Relaxed surfaces of N5Hf4Rb (R-3m)

Miller indices refer to the conventional cell with roughly a = 3.2 Å, c = 87.6 Å. A slab's termination, or an adsorbate's site, needn't be the most stable one. Unless it was free, the lattice is the bulk crystal's, which may come from another functional.

A (0001) slab (16 Hf, 20 N and 4 Rb atoms), relaxed in r2SCAN with the first 30 atoms held:
40
Lattice="3.233 0 0 0 5.5997 0 0 0 45.2103" pbc="T T F"
N 0 0 12.641
N 1.617 2.8 12.641
Hf 1.617 0.933 14.063
Hf 0 3.733 14.063
N 0 1.867 15.037
N 1.617 4.666 15.037
Rb 0 0 17.331
Rb 1.617 2.8 17.331
N 1.617 0.933 19.632
N 0 3.733 19.632
Hf 0 1.867 20.611
Hf 1.617 4.666 20.611
N 0 0 22.031
N 1.617 2.8 22.031
Hf 1.617 0.933 23.391
Hf 0 3.733 23.391
N 0 0 24.788
N 1.617 2.8 24.788
Hf 0 1.867 25.929
Hf 1.617 4.666 25.929
N 1.617 0.933 27.296
N 0 3.733 27.296
Hf 0 0 28.662
Hf 1.617 2.8 28.662
N 0 1.867 29.803
N 1.617 4.666 29.803
Hf 1.617 0.933 31.2
Hf 0 3.733 31.2
N 0 1.867 32.561
N 1.617 4.666 32.561
Rb 0 5.527 8.176
N 1.617 0.91 10.232
N 0 3.756 10.275
Hf 0 1.881 11.161
Hf 1.617 4.655 11.243
Hf 1.617 2.81 33.983
Hf 0 5.588 34.064
N 0 3.711 34.927
N 1.617 0.955 34.972
Rb 0 1.94 37.128

A (01-18) slab (32 Hf, 40 N and 8 Rb atoms), relaxed in r2SCAN with the first 50 atoms held:
80
Lattice="3.233 0 0 0 30.2463 0 0 0 31.3937" pbc="T T F"
Hf 0 25.182 12.18
N 0 3.55 12.448
Rb 1.617 1.09 12.785
N 1.617 24.008 12.844
Hf 0 12.761 12.869
Hf 1.617 9.882 13.098
N 0 28.882 13.123
Rb 0 21.554 13.182
Hf 0 7.193 13.376
N 1.617 19.094 13.519
Hf 1.617 27.708 13.787
N 1.617 5.644 13.945
N 1.617 13.637 14.055
Hf 0 17.915 14.182
N 0 10.976 14.34
N 0 26.099 14.34
Hf 0 4.037 14.499
N 1.617 8.316 14.626
N 1.617 16.309 14.736
Hf 1.617 24.491 14.894
N 1.617 2.859 15.162
Hf 0 14.76 15.304
Rb 0 0.399 15.498
Hf 1.617 12.07 15.582
N 0 23.317 15.558
Hf 0 9.191 15.812
N 1.617 28.191 15.836
Rb 1.617 20.863 15.896
Hf 1.617 6.502 16.09
N 0 18.403 16.232
Hf 0 27.017 16.5
N 0 4.952 16.658
N 0 12.945 16.768
Hf 1.617 17.224 16.895
N 1.617 10.285 17.053
N 1.617 25.408 17.053
Hf 1.617 3.346 17.212
N 0 7.625 17.339
N 0 15.618 17.449
Hf 0 23.8 17.607
N 0 2.167 17.875
Hf 1.617 14.069 18.017
Rb 1.617 29.954 18.211
Hf 0 11.379 18.295
N 1.617 22.626 18.271
Hf 1.617 8.5 18.525
N 0 27.5 18.549
Rb 0 20.172 18.609
N 1.617 17.712 18.945
Hf 1.617 26.326 19.213
Hf 0 8.604 8.261
N 1.617 7.103 8.551
N 1.617 9.803 9.23
Hf 0 5.607 9.264
Rb 0 1.546 9.435
N 1.617 4.352 9.672
Hf 0 10.642 10.526
N 1.617 29.51 10.458
Hf 1.617 7.939 10.733
Hf 0 28.443 11.087
N 0 6.321 11.235
N 1.617 11.784 11.638
N 1.617 26.647 11.661
Hf 1.617 4.655 11.798
N 0 9.033 11.907
N 1.617 12.229 19.486
Hf 0 16.607 19.595
N 0 24.861 19.733
N 0 9.477 19.755
N 1.617 14.94 20.159
Hf 1.617 23.065 20.307
Hf 0 13.322 20.66
Hf 1.617 10.619 20.868
N 0 21.998 20.936
N 0 16.909 21.722
Rb 1.617 19.715 21.959
Hf 1.617 15.654 22.129
N 0 11.459 22.164
N 0 14.159 22.843
Hf 1.617 12.658 23.133

A (0 1 -1 11) slab (32 Hf, 40 N and 8 Rb atoms), relaxed in r2SCAN with the first 44 atoms held:
80
Lattice="3.233 0 0 1.6165 31.0562 0 0 0 30.351" pbc="T T F"
N 3.233 7.011 12.323
Hf 1.617 26.629 12.272
Hf 1.617 5.362 12.735
N 3.233 25.401 12.831
Rb 1.617 22.927 12.954
N 3.233 14.964 13.131
N 3.233 20.447 13.074
N 3.233 9.614 13.235
N 1.617 12.289 13.183
N 3.233 4.13 13.292
Rb 1.617 1.65 13.412
N 1.617 30.232 13.535
Hf 1.617 19.215 13.631
N 3.233 17.566 14.043
Hf 3.233 29.005 14.094
Hf 3.233 7.678 14.535
Hf 1.617 10.382 14.493
Hf 3.233 13.27 14.516
Hf 1.617 15.974 14.474
N 1.617 27.354 14.504
Hf 3.233 25.703 14.915
N 1.617 6.085 14.966
Hf 3.233 4.437 15.377
N 1.617 24.476 15.474
Rb 3.233 22.001 15.596
N 1.617 19.522 15.716
N 3.233 11.363 15.825
N 1.617 14.038 15.774
N 1.617 3.205 15.935
N 1.617 8.688 15.877
Rb 3.233 0.725 16.055
N 3.233 29.307 16.177
Hf 3.233 18.289 16.274
N 1.617 16.641 16.685
Hf 1.617 28.079 16.736
Hf 3.233 9.456 17.135
Hf 3.233 15.048 17.116
N 3.233 26.428 17.147
Hf 1.617 6.753 17.177
Hf 1.617 12.344 17.158
N 3.233 5.16 17.608
Hf 1.617 24.778 17.557
Hf 1.617 3.511 18.02
N 3.233 23.55 18.116
N 3.233 11.28 8.329
Hf 1.617 12.144 9.272
Hf 3.233 9.499 9.43
N 1.617 7.987 9.629
Rb 3.233 2.405 10.152
Hf 3.233 6.462 10.277
N 1.617 5.192 10.583
N 1.617 10.536 10.62
N 3.233 13.239 10.624
N 1.617 0.035 10.937
Hf 1.617 29.973 11.469
Hf 1.617 8.644 11.948
Hf 3.233 11.343 11.909
N 3.233 28.132 11.881
Hf 1.617 14.049 11.966
N 1.617 10.499 18.412
N 3.233 13.121 18.417
N 3.233 18.61 18.396
Rb 1.617 21.046 18.386
N 3.233 2.363 18.551
N 1.617 28.309 18.826
Hf 1.617 17.457 18.93
Hf 3.233 27.007 19.21
Rb 1.617 0.019 19.331
N 3.233 15.754 19.338
Hf 3.233 11.426 19.666
Hf 1.617 14.114 19.693
N 1.617 25.553 19.711
Hf 3.233 23.784 20.182
N 1.617 22.667 20.743
N 1.617 12.125 21.034
N 1.617 17.586 21.073
Hf 3.233 16.298 21.363
Rb 3.233 20.346 21.631
N 1.617 14.747 21.942
Hf 3.233 13.239 22.112

A (10-14) slab (32 Hf, 40 N and 8 Rb atoms), relaxed in r2SCAN with the first 34 atoms held:
80
Lattice="3.233 0 0 0 29.5471 0 0 0 28.8005" pbc="T T F"
N 0 22.376 12.043
Hf 1.617 13.3 12.258
Rb 0 4.653 12.419
N 1.617 27.052 12.388
Hf 0 18.647 12.518
Hf 1.617 8.024 12.93
N 0 0 13.012
N 0 14.774 13.012
Hf 1.617 21.523 13.093
Hf 0 10.9 13.505
N 1.617 2.495 13.635
Rb 0 24.894 13.604
Hf 1.617 16.247 13.765
N 0 7.171 13.98
Hf 1.617 28.254 14.117
N 0 20.232 14.198
N 1.617 12.404 14.254
N 0 17.497 14.546
N 1.617 9.668 14.603
Hf 0 1.647 14.683
N 1.617 22.73 14.821
Hf 0 13.654 15.036
Rb 1.617 5.007 15.196
N 0 27.406 15.166
Hf 1.617 19 15.296
Hf 0 8.378 15.708
N 1.617 0.354 15.789
N 1.617 15.127 15.789
Hf 0 21.877 15.87
Hf 1.617 11.254 16.282
N 0 2.849 16.412
Rb 1.617 25.248 16.382
Hf 0 16.601 16.542
N 1.617 7.525 16.757
N 1.617 1.578 8.142
Hf 0 10.332 8.208
N 1.617 11.789 8.678
Rb 1.617 4.084 8.772
N 1.617 9.034 9.031
Hf 0 0.912 9.076
N 1.617 21.756 9.406
Hf 0 13.025 9.591
Hf 0 7.928 10.231
N 1.617 14.47 10.243
Rb 1.617 24.238 10.152
Hf 0 21.1 10.347
N 1.617 29.163 10.396
N 0 2.215 10.785
Hf 1.617 10.613 10.763
N 1.617 6.894 11.08
Hf 0 15.756 11.125
N 0 12.052 11.472
Hf 0 28.146 11.464
N 1.617 19.807 11.676
Hf 1.617 1.415 11.81
N 0 9.301 11.818
N 1.617 17.072 11.763
N 0 12.829 17.037
N 1.617 20.6 16.983
Hf 0 28.486 16.991
N 0 10.094 17.125
Hf 1.617 1.755 17.337
N 1.617 17.848 17.329
Hf 1.617 14.145 17.675
N 0 23.007 17.721
Hf 0 19.288 18.038
N 1.617 27.686 18.015
N 0 0.738 18.405
Hf 1.617 8.8 18.454
Rb 0 5.662 18.649
N 0 15.431 18.557
Hf 1.617 21.973 18.569
Hf 1.617 16.876 19.209
N 0 8.145 19.394
Hf 1.617 28.989 19.724
N 0 20.867 19.77
Rb 0 25.816 20.028
N 0 18.112 20.122
Hf 1.617 19.569 20.593
N 0 28.323 20.659

A (01-15) slab (32 Hf, 40 N and 8 Rb atoms), relaxed in r2SCAN with the first 46 atoms held:
80
Lattice="3.233 0 0 1.6165 29.6794 0 0 0 30.9841" pbc="T T F"
Hf 3.233 7.284 12.152
Hf 1.617 15.382 12.497
N 3.233 21.748 12.565
N 1.617 28.799 12.743
N 1.617 6.171 12.92
Hf 3.233 12.536 12.989
Hf 1.617 20.635 13.333
Hf 3.233 27.248 13.441
Rb 3.233 3.752 13.48
Hf 1.617 9.883 13.511
N 3.233 16.362 13.598
N 1.617 1.339 14.041
N 3.233 19.086 14.031
N 1.617 13.739 14.125
N 3.233 8.393 14.219
N 1.617 26.139 14.209
N 3.233 11.116 14.653
Hf 1.617 17.595 14.739
Hf 3.233 0.231 14.81
Rb 3.233 23.726 14.77
Hf 1.617 6.844 14.917
Hf 3.233 14.942 15.262
N 1.617 21.308 15.33
N 3.233 28.359 15.508
N 3.233 5.731 15.685
Hf 1.617 12.096 15.754
Hf 3.233 20.194 16.098
Rb 1.617 3.312 16.245
Hf 1.617 26.808 16.206
Hf 3.233 9.443 16.276
N 1.617 15.922 16.363
N 3.233 0.899 16.806
N 1.617 18.645 16.796
N 3.233 13.299 16.89
N 1.617 7.952 16.984
N 3.233 25.699 16.974
N 1.617 10.676 17.418
Hf 3.233 17.155 17.504
Rb 1.617 23.286 17.535
Hf 3.233 29.47 17.575
Hf 3.233 6.403 17.682
Hf 1.617 14.502 18.027
N 3.233 20.867 18.095
N 1.617 27.919 18.273
N 1.617 5.29 18.45
Hf 3.233 11.656 18.519
Rb 3.233 2.857 6.256
N 1.617 1.898 8.298
Hf 1.617 10.884 8.271
N 3.233 9.418 8.693
N 3.233 12.154 9.137
Hf 3.233 1.059 9.257
Hf 1.617 8.001 9.525
Rb 1.617 4.306 10.111
N 3.233 6.798 10.063
N 3.233 29.227 10.086
Hf 1.617 13.089 10.358
Hf 3.233 10.424 10.802
Hf 1.617 27.867 10.855
N 3.233 1.843 11.198
N 1.617 8.86 11.447
N 3.233 14.313 11.364
Rb 1.617 23.826 11.392
N 3.233 26.661 11.419
N 1.617 11.6 11.876
Hf 1.617 0.786 12.017
Hf 1.617 19.834 18.846
Hf 3.233 26.28 18.97
N 3.233 15.455 19.135
N 3.233 18.213 19.558
N 1.617 12.737 19.656
N 1.617 25.249 19.693
Hf 1.617 16.651 20.205
Hf 3.233 13.979 20.658
N 1.617 20.31 20.934
Rb 3.233 23.199 20.977
Hf 3.233 19.109 21.455
N 1.617 14.93 21.874
N 1.617 17.678 22.305
Hf 3.233 16.216 22.727

A (01-12) slab (32 Hf, 40 N and 8 Rb atoms), relaxed in r2SCAN with the first 42 atoms held:
80
Lattice="3.233 0 0 0 29.3697 0 0 0 30.3673" pbc="T T F"
Hf 0 20.941 12.349
Hf 1.617 7.539 12.43
N 0 26.504 12.703
Hf 1.617 12.846 12.768
Hf 0 0.945 12.946
N 1.617 16.713 13.015
N 1.617 19.465 13.19
N 0 6.503 13.299
Hf 0 10.255 13.538
Rb 1.617 24.155 13.488
N 0 14.151 13.787
N 1.617 28.836 13.787
Hf 0 18.047 14.035
Rb 1.617 4.147 14.085
N 0 21.799 14.274
N 1.617 8.837 14.383
N 1.617 11.589 14.559
Hf 0 27.357 14.628
Hf 1.617 15.456 14.805
N 0 1.798 14.87
Hf 1.617 20.763 15.143
Hf 0 7.361 15.224
N 1.617 26.326 15.497
Hf 0 12.669 15.562
Hf 1.617 0.767 15.74
N 0 16.535 15.809
N 0 19.287 15.984
N 1.617 6.325 16.094
Hf 1.617 10.077 16.333
Rb 0 23.977 16.283
N 1.617 13.973 16.581
N 0 28.658 16.581
Hf 1.617 17.87 16.829
Rb 0 3.969 16.879
N 1.617 21.621 17.068
N 0 8.659 17.178
N 0 11.411 17.353
Hf 1.617 27.179 17.422
Hf 0 15.278 17.599
N 1.617 1.62 17.664
Hf 0 20.585 17.937
Hf 1.617 7.183 18.019
Rb 1.617 2.497 6.996
Hf 0 10.735 8.23
N 1.617 9.317 8.79
N 1.617 12.085 8.969
N 0 1.748 9.135
Hf 0 7.98 9.748
Hf 0 13.113 10.105
Hf 1.617 1.002 10.158
N 1.617 6.836 10.402
Rb 0 4.343 10.697
Hf 1.617 10.517 10.791
N 1.617 14.405 11.029
N 0 28.905 11.114
N 0 9.029 11.576
N 1.617 21.804 11.58
N 0 11.789 11.758
N 1.617 1.932 12.017
Hf 1.617 27.647 11.976
Hf 0 15.511 12.143
Hf 1.617 12.613 18.225
Hf 0 0.477 18.391
N 0 26.192 18.351
N 1.617 16.335 18.61
N 0 6.32 18.788
N 1.617 19.095 18.791
N 0 13.719 19.338
N 1.617 28.589 19.254
Hf 0 17.607 19.577
Rb 1.617 23.781 19.671
N 0 21.288 19.966
Hf 0 27.122 20.21
Hf 1.617 15.011 20.262
Hf 1.617 20.144 20.62
N 1.617 26.377 21.233
N 0 16.039 21.399
N 0 18.807 21.577
Hf 1.617 17.389 22.138
Rb 0 25.627 23.372

A (10-11) slab (32 Hf, 40 N and 8 Rb atoms), relaxed in r2SCAN with the first 44 atoms held:
80
Lattice="3.233 0 0 -1.6165 29.3251 0 0 0 30.3106" pbc="T T F"
Hf 1.617 16.103 12.18
N 1.617 12.231 12.304
N 1.617 9.474 12.391
Rb 1.617 4.777 12.541
N 1.617 0.089 12.69
Rb 0 24.726 12.84
N 0 20.029 12.989
N 0 17.273 13.077
Hf 0 13.401 13.2
Hf 0 8.085 13.369
N 0 2.514 13.547
Hf 1.617 28.023 13.668
N 1.617 22.456 13.846
Hf 1.617 18.699 13.965
N 1.617 14.796 14.09
Hf 1.617 10.894 14.214
N 1.617 7.136 14.333
Hf 1.617 1.57 14.511
N 0 27.079 14.632
Hf 0 21.508 14.81
Hf 0 16.192 14.979
N 0 12.32 15.102
N 0 9.563 15.19
Rb 0 4.867 15.339
N 0 0.178 15.489
Rb 1.617 24.815 15.638
N 1.617 20.118 15.788
N 1.617 17.362 15.875
Hf 1.617 13.49 15.999
Hf 1.617 8.174 16.168
N 1.617 2.603 16.345
Hf 0 28.112 16.467
N 0 22.545 16.644
Hf 0 18.788 16.764
N 0 14.885 16.888
Hf 0 10.983 17.012
N 0 7.226 17.132
Hf 0 1.659 17.309
N 1.617 27.168 17.431
Hf 1.617 21.597 17.608
Hf 1.617 16.281 17.777
N 1.617 12.409 17.901
N 1.617 9.652 17.988
Rb 1.617 4.956 18.138
N 0 2.137 7.991
Hf 1.617 1.376 8.857
Rb 0 4.545 8.878
Hf 1.617 10.858 8.894
N 0 12.262 9.51
N 0 9.482 9.576
N -1.617 29.322 10.052
Hf 1.617 13.426 10.529
N 1.617 2.522 10.682
Hf 1.617 8.268 10.675
Hf 0 28.154 11.005
N 0 22.271 11.157
N 0 14.832 11.263
N 0 7.159 11.417
Hf 0 10.888 11.46
Hf 0 1.6 11.613
N 1.617 27.079 11.852
Hf 1.617 21.486 11.986
N 1.617 0.404 18.196
N 0 20.193 18.603
Hf 0 13.687 18.655
N 0 17.43 18.684
Hf 0 8.167 18.998
Rb 0 24.936 18.968
Hf 1.617 28.288 19.21
Hf 1.617 18.787 19.525
N 1.617 22.487 19.562
N 1.617 14.894 19.657
N 1.617 7.295 19.758
Hf 0 21.415 20.321
N 0 27.63 20.296
Hf 0 16.269 20.453
N 1.617 20.17 21.404
N 1.617 17.399 21.489
Hf 0 18.815 22.096
Rb 1.617 27.092 22.482
